Relaxed structures from a DFT study of C on O's site in a stack of amorphous Al2O3 between Mo(110) electrodes

They can include metastable forms and reference structures, such as a clean host or a free molecule. Learned potentials proposed many of the starting structures, and made any amorphous part.

A periodic cell (Al66CMo80O98, net moment 1 μB), relaxed in HSE06:
245
Lattice="10.3305 0 0 -0.961 10.8722 0 0.2817 -0.5914 27.2371" pbc="T T T"
Mo 3.195 8.171 0.028
Mo 8.293 9.507 0.01
Mo 1.239 0.695 0.064
Mo 8.929 1.379 0.083
Mo 3.617 2.773 0.109
Mo 8.727 4.163 0.057
Mo 6.085 4.941 0.129
Mo 0.809 6.117 0.1
Mo 8.518 6.836 0.081
Mo 5.437 10.512 0.072
Mo 7.01 8.615 2.128
Mo 7.756 0.48 2.193
Mo 5.08 1.158 2.202
Mo 2.469 1.798 2.169
Mo -0.159 2.487 2.21
Mo 7.502 3.146 2.212
Mo 4.869 3.868 2.182
Mo 2.246 4.514 2.206
Mo -0.367 5.151 2.194
Mo 7.281 5.915 2.21
Mo 4.611 6.58 2.217
Mo 1.982 7.205 2.183
Mo -0.655 7.899 2.208
Mo 4.355 9.311 2.159
Mo 1.746 9.943 2.163
Mo -0.875 10.621 2.204
Mo 3.906 0.119 4.393
Mo 1.275 0.76 4.433
Mo 8.944 1.454 4.424
Mo 6.313 2.148 4.404
Mo 3.656 2.823 4.427
Mo 1.028 3.47 4.381
Mo 8.713 4.183 4.427
Mo 6.065 4.861 4.424
Mo 3.426 5.526 4.405
Mo 0.789 6.213 4.407
Mo 8.46 6.91 4.374
Mo 5.812 7.596 4.41
Mo 3.179 8.276 4.425
Mo 0.563 8.925 4.412
Mo 8.217 9.626 4.43
Mo 5.587 10.298 4.398
Mo 5.136 1.097 6.612
Mo 2.468 1.815 6.648
Mo 7.538 3.189 6.641
Mo 2.24 4.559 6.634
Mo -0.392 5.177 6.559
Mo 7.252 5.876 6.619
Mo 4.644 6.609 6.619
Mo 1.984 7.236 6.643
Mo -0.64 7.923 6.616
Mo 6.998 8.636 6.623
Mo 4.374 9.282 6.634
Mo 9.433 10.652 6.602
Mo 7.765 0.468 6.666
Mo -0.164 2.492 6.65
Mo 4.895 3.839 6.662
Mo 1.743 9.942 6.662
Mo 8.52 6.859 8.607
Mo 3.73 2.762 8.747
Mo 3.363 5.443 8.712
Mo 5.75 7.568 8.73
Mo 0.492 9.006 8.729
Mo 3.882 0.092 8.783
Mo 9.126 1.442 8.779
Mo 0.917 3.635 8.829
Mo 8.766 4.223 8.85
Mo 3.19 8.133 8.839
Mo 1.329 0.714 8.872
Mo 6.277 2.123 8.894
Mo 5.996 4.927 8.873
Mo 0.649 6.284 8.902
Mo 8.218 9.612 8.918
Mo 5.638 10.431 8.917
O 7.182 3.675 9.99
O 2.669 3.983 10.104
O 9.795 3.081 10.278
O 1.284 7.738 10.307
O 4.356 7.797 10.751
O 1.155 1.044 10.948
Al 4.826 1.427 11.01
Al 8.229 7.809 11.018
O 2.934 10.629 10.965
O 5.628 5.091 11.099
Al 9.352 10.528 11.099
Al 4.425 9.568 11.207
Al 7.524 0.706 11.298
Al 5.277 6.642 11.717
Al 2.614 3.538 11.808
Al 6.944 4.045 11.766
Al 2.484 0.359 11.953
O 3.417 2.004 11.956
Al 0.772 8.109 11.998
O 7.998 2.341 12.051
O 6.899 7.341 12.06
O 0.356 9.799 12.113
Al 9.634 3.297 12.191
O 8.571 4.776 12.193
O 8.963 -0.025 12.272
O 9.487 7.397 12.305
O 5.91 0.946 12.404
O 1.024 3.741 12.578
O 3.417 4.604 12.94
O 4.156 9.528 12.992
O 1.899 7.79 13.325
O 6.21 3.581 13.361
Al 9.037 5.988 13.37
O 4.912 6.996 13.425
O 3.009 0.129 13.659
Al 4.843 0.369 13.801
Al 7.484 2.395 13.832
Al 6.624 7.468 13.836
Al 3.595 8.107 13.832
Al 1.849 4.752 14.024
Al 7.873 10.472 13.98
O 9.203 2.952 14.108
Al 4.499 3.733 14.239
O 0.272 5.816 14.15
O 6.988 9.05 14.283
O 7.652 6.171 14.499
O 7.64 0.801 14.667
O 4.797 2.005 14.836
O 10.381 -0.164 14.893
Al 1.865 -0.212 14.963
O 2.74 3.549 14.988
Al 1.131 7.195 15.02
O 2.493 6.077 15.135
O 5.119 5.07 15.341
O 5.189 -0.281 15.469
O 3.94 8.052 15.599
O 1.294 9.028 15.619
Al 9.388 3.182 15.868
O 2.31 1.129 16.021
Al 4.001 6.279 15.979
Al 6.919 -0.065 16.107
O 7.676 3.69 16.148
Al 6.745 5.317 16.096
Al 4.113 1.32 16.392
Al 2.096 2.906 16.474
Al 9.863 -0.021 16.638
O 0.364 7.008 16.676
O 7.442 9.91 16.685
C 0.544 3.999 16.778
Al 3.653 9.402 16.758
O 9.483 1.669 16.933
O 6.641 6.92 16.887
O 6.541 1.253 17.243
Al 0.718 8.587 17.369
O 3.556 2.699 17.546
O -0.174 10.109 17.55
Al 6.747 8.491 17.595
O 5.25 9.531 17.594
O 4.168 0.109 17.7
Al 6.873 2.941 17.7
O 6.04 4.465 17.747
O 3.984 6.225 17.698
Al 0.47 5.612 17.824
O 2.521 8.638 18.014
Al 5.73 0.27 18.702
Al 9.541 1.919 18.729
O 8.23 3.148 18.885
Al 5.221 5.538 18.869
O 1.718 6.189 18.99
Al 3.181 7.191 18.976
O 9.366 0.196 19.144
O 9.586 5.804 19.117
O 0.195 8.39 19.123
Al 4.02 2.854 19.242
O 5.629 2.12 19.317
O 7.317 8.452 19.28
Al -0.521 9.982 19.434
O 0.626 2.476 19.505
Al 2.244 9.74 19.547
Al 8.37 4.741 19.694
O 3.967 4.528 19.817
O 4.841 7.135 19.765
O 1.899 -0.036 20.021
O 3.815 10.231 19.985
O 6.975 0.229 20.074
O 6.72 5.437 20.082
Al 0.728 7.036 20.232
Al 7.415 10.016 20.34
O 2.241 8.235 20.539
Al 1.567 1.619 20.648
Al 6.428 7.469 20.601
O 3.28 2.083 20.7
Al 6.58 1.818 20.937
O 9.057 9.806 21.146
O 9.05 4.549 21.376
Al 3.248 5.022 21.395
O 6.293 9.057 21.433
Al 4.788 10.017 21.432
O 8.184 1.972 21.512
O 5.721 3.28 21.644
O 1.965 6.158 21.636
O -0.371 7.41 21.624
Al 6.211 4.962 22
Al 9.408 2.945 22.119
O 7.285 6.576 22.091
O 5.461 0.822 22.175
O 0.635 2.007 22.154
Al 4.241 2.428 22.243
O 4.639 5.806 22.153
Al 8.999 6.104 22.202
Al 2.588 7.741 22.312
O 3.888 8.932 22.512
O 2.963 3.733 22.577
Al -0.48 9.036 22.593
O 1.34 -0.323 23.517
O 1.203 8.281 23.494
O 8.374 8.846 23.661
Al 0.667 1.281 23.802
O 9.254 3.46 23.819
O 6.137 4.685 23.837
O 8.951 6.127 23.948
O 4.382 2.144 24.012
Al 4.748 5.945 23.974
O 5.74 10.183 23.997
Al 5.484 0.672 24.09
O 3.304 7.116 24.074
Al 7.571 7.273 24.132
O 5.819 7.369 24.076
O 9.271 0.914 24.158
Al 4.582 8.73 24.217
Al 2.368 3.912 24.268
Al 7.468 10.24 24.287
O 1.159 5.263 24.457
Al 1.499 9.765 24.739
O 3.3 10.215 24.728
O 6.694 1.916 24.782
O 1.49 2.48 24.82
Al 5.438 3.378 24.903
O 3.872 4.633 24.948
Al 9.746 4.832 24.931
Al 1.664 6.985 24.875
Al 8.434 2.345 24.995
O 7.735 7.41 25.971
O 7.483 10.119 26.05
O 4.918 8.434 26.064
Mo 4.143 -0.378 27.116
Mo 1.272 2.793 27.082
Mo 3.748 4.977 27.147
Mo 6.552 1.665 27.199
Mo 6.089 7.018 27.219
Mo 0.859 8.37 27.178

A periodic cell (Al66Mo80O99), relaxed in HSE06:
245
Lattice="10.3305 0 0 -0.961 10.8722 0 0.2817 -0.5914 27.2371" pbc="T T T"
Mo 5.803 7.622 0.03
Mo 1.25 0.731 0.106
Mo 8.923 1.406 0.102
Mo 3.614 2.778 0.134
Mo 8.721 4.177 0.051
Mo 6.076 4.964 0.14
Mo 8.534 6.848 0.136
Mo 3.198 8.192 0.08
Mo 0.566 8.979 0.1
Mo 8.298 9.575 0.084
Mo 5.44 10.529 0.08
Mo 0.789 6.122 0.161
Mo 7.763 0.505 2.217
Mo 5.086 1.172 2.223
Mo 2.475 1.811 2.2
Mo -0.153 2.513 2.228
Mo 7.511 3.161 2.23
Mo 4.886 3.89 2.201
Mo 2.265 4.527 2.231
Mo -0.356 5.162 2.236
Mo 7.291 5.92 2.22
Mo 4.628 6.596 2.239
Mo 2.005 7.213 2.23
Mo 7.018 8.641 2.171
Mo 4.368 9.335 2.181
Mo 1.749 9.955 2.196
Mo -0.648 7.925 2.252
Mo -0.882 10.659 2.261
Mo 3.926 0.144 4.422
Mo 8.957 1.479 4.45
Mo 6.327 2.171 4.422
Mo 1.049 3.481 4.407
Mo 8.728 4.195 4.439
Mo 6.081 4.875 4.438
Mo 3.45 5.534 4.432
Mo 0.808 6.223 4.429
Mo 8.482 6.925 4.402
Mo 5.83 7.612 4.426
Mo 3.197 8.292 4.443
Mo 0.584 8.947 4.444
Mo 5.598 10.322 4.42
Mo 1.294 0.778 4.454
Mo 3.677 2.838 4.453
Mo 8.233 9.649 4.454
Mo 5.15 1.122 6.638
Mo -0.129 2.51 6.649
Mo -0.357 5.182 6.571
Mo 7.274 5.883 6.613
Mo 4.67 6.624 6.621
Mo -0.611 7.937 6.628
Mo 7.027 8.654 6.63
Mo 4.396 9.307 6.644
Mo -0.867 10.669 6.63
Mo 7.785 0.491 6.669
Mo 2.5 1.836 6.681
Mo 7.571 3.207 6.652
Mo 4.917 3.849 6.695
Mo 2.269 4.571 6.658
Mo 2.015 7.249 6.657
Mo 1.768 9.96 6.678
Mo 8.552 6.867 8.582
Mo 3.387 5.451 8.735
Mo 5.793 7.574 8.713
Mo 3.909 0.122 8.805
Mo 9.17 1.478 8.775
Mo 3.738 2.792 8.8
Mo 8.815 4.238 8.834
Mo 3.204 8.156 8.821
Mo 0.54 9.008 8.75
Mo 1.38 0.733 8.889
Mo 6.276 2.113 8.913
Mo 0.966 3.64 8.857
Mo 5.999 4.933 8.86
Mo 0.688 6.295 8.914
Mo 8.268 9.652 8.93
Mo 5.66 10.414 8.885
O 7.215 3.708 9.938
O 9.814 3.048 10.249
O 2.705 4.048 10.213
O 1.375 7.72 10.335
O 4.387 7.777 10.674
Al 8.349 7.816 10.939
O 4.008 -0.188 10.995
Al 7.847 0.549 11.027
O 1.211 1.029 10.983
Al 4.996 1.435 11.133
O 5.561 4.968 11.15
Al 4.469 9.542 11.098
Al 9.488 10.469 11.116
Al 5.385 6.615 11.523
Al 6.951 3.974 11.702
Al 2.568 0.379 11.95
O 3.473 1.999 11.894
O 8 2.224 11.894
Al 2.593 3.475 11.882
O 6.973 7.32 11.912
Al 0.857 8.059 12.015
Al 9.583 3.218 12.149
O 8.568 4.729 12.076
O 0.517 9.757 12.128
O 9.113 -0.041 12.294
O 9.576 7.347 12.262
O 0.958 3.668 12.549
O 5.89 1.053 12.726
O 4.09 9.424 12.872
Al 9.084 5.926 13.229
O 6.277 3.513 13.338
O 4.957 6.905 13.252
O 3.256 4.155 13.4
O 1.902 7.616 13.431
Al 7.391 2.104 13.598
Al 6.647 7.476 13.645
O 3.027 0.232 13.715
Al 3.649 7.99 13.726
Al 4.831 0.138 13.79
O 8.996 2.982 14.024
Al 7.94 10.425 13.999
Al 1.584 4.353 14.207
O 0.18 5.667 14.227
O 7.061 8.991 14.164
Al 4.76 3.665 14.258
O 7.69 6.186 14.296
O 7.758 0.76 14.705
O 10.451 -0.272 14.909
Al 1.904 -0.13 15.031
Al 1.227 6.902 15.02
O 4.534 2.22 15.212
O 1.005 3.153 15.315
O 5.261 5.046 15.297
O 2.419 5.631 15.32
O 4.445 10.433 15.305
O 3.881 7.852 15.461
Al 9.541 3.321 15.712
Al 6.946 5.492 15.768
O 1.67 9.306 15.775
Al 4.009 6.128 15.894
Al 6.934 -0.024 16.15
O 2.004 1.087 16.29
O 7.78 3.968 16.26
Al 9.92 -0.046 16.636
Al 3.678 1.599 16.613
Al 3.58 9.419 16.558
O 7.471 9.922 16.61
O 6.719 6.925 16.724
O 0.503 7.114 16.661
O 9.751 1.758 16.914
Al 1.273 2.673 17.131
O 0.119 4.215 17.204
O 6.798 1.265 17.352
Al 1.02 8.69 17.386
O 4.245 0.198 17.493
Al 6.753 8.498 17.468
O 5.231 9.508 17.507
Al 6.922 2.994 17.567
O 4.114 6.032 17.586
O -0.311 9.84 17.608
O 3.002 2.799 17.777
O 2.737 8.474 17.848
Al 0.491 5.761 17.85
O 5.486 3.814 18.053
Al 5.595 0.127 18.703
Al 9.357 1.903 18.73
Al 3.333 7.1 18.711
O 8.203 3.242 18.825
Al 5.241 5.391 18.828
O 1.798 6.227 18.981
O 9.296 0.197 19.1
O 0.632 2.478 19.133
O 7.352 8.421 19.134
Al 4.111 2.979 19.192
O 9.703 6.039 19.203
O 6.898 5.659 19.443
O 0.733 8.585 19.373
Al -0.544 10.016 19.411
O 5.352 1.754 19.511
Al 8.457 4.846 19.578
O 4.802 7.05 19.712
O 1.758 0.194 19.917
O 3.968 4.613 19.932
O 3.618 9.904 20.001
O 6.859 -0.007 20.077
Al 1.923 9.779 20.229
Al 0.67 6.969 20.27
Al 7.373 9.876 20.27
Al 6.471 7.304 20.377
Al 1.493 1.817 20.509
O 3.164 2.252 20.709
Al 6.438 1.657 20.949
O 9.027 9.717 21.046
O 9.14 4.527 21.249
O 8.103 1.968 21.306
O 6.318 8.825 21.344
Al 3.268 5.29 21.41
Al 4.812 9.833 21.362
O 2.133 6.64 21.457
O 5.677 3.256 21.666
O -0.418 7.303 21.675
O 7.178 6.215 21.808
O 1.419 9.17 21.762
O 0.515 2.069 22.02
Al 9.255 2.935 22.067
O 5.513 0.636 22.157
Al 4.048 2.642 22.198
Al 8.885 6.024 22.187
Al 6.119 4.842 22.302
O 4.641 5.782 22.343
O 2.803 3.964 22.541
Al -0.324 9.07 22.487
O 3.964 8.835 22.566
Al 2.428 7.987 22.66
O 1.283 -0.249 23.613
O 8.424 8.889 23.635
Al 0.606 1.351 23.719
O 9.076 3.512 23.746
O 4.296 2.128 23.877
O 8.79 6.116 23.929
Al 5.445 0.63 23.982
O 1.127 8.253 23.991
O 5.777 10.158 24.036
O 9.198 0.997 24.072
O 6.067 4.597 24.054
O 5.912 7.324 24.115
Al 2.241 4.007 24.246
Al 4.734 5.95 24.154
O 3.308 7.134 24.223
Al 7.652 7.409 24.303
Al 4.667 8.711 24.254
Al 7.509 10.277 24.276
O 1.049 5.338 24.429
O 1.39 2.559 24.738
O 3.296 10.221 24.739
O 6.591 1.882 24.793
Al 1.448 9.902 24.843
Al 9.648 4.847 24.924
Al 8.333 2.377 24.986
Al 5.263 3.256 24.98
O 3.761 4.602 24.987
Al 1.7 6.931 25.108
O 7.532 10.154 26.047
O 7.785 7.483 26.074
O 4.951 8.429 26.088
Mo 4.126 -0.352 27.102
Mo 1.263 2.812 27.104
Mo 6.534 1.648 27.219
Mo 3.724 4.967 27.177
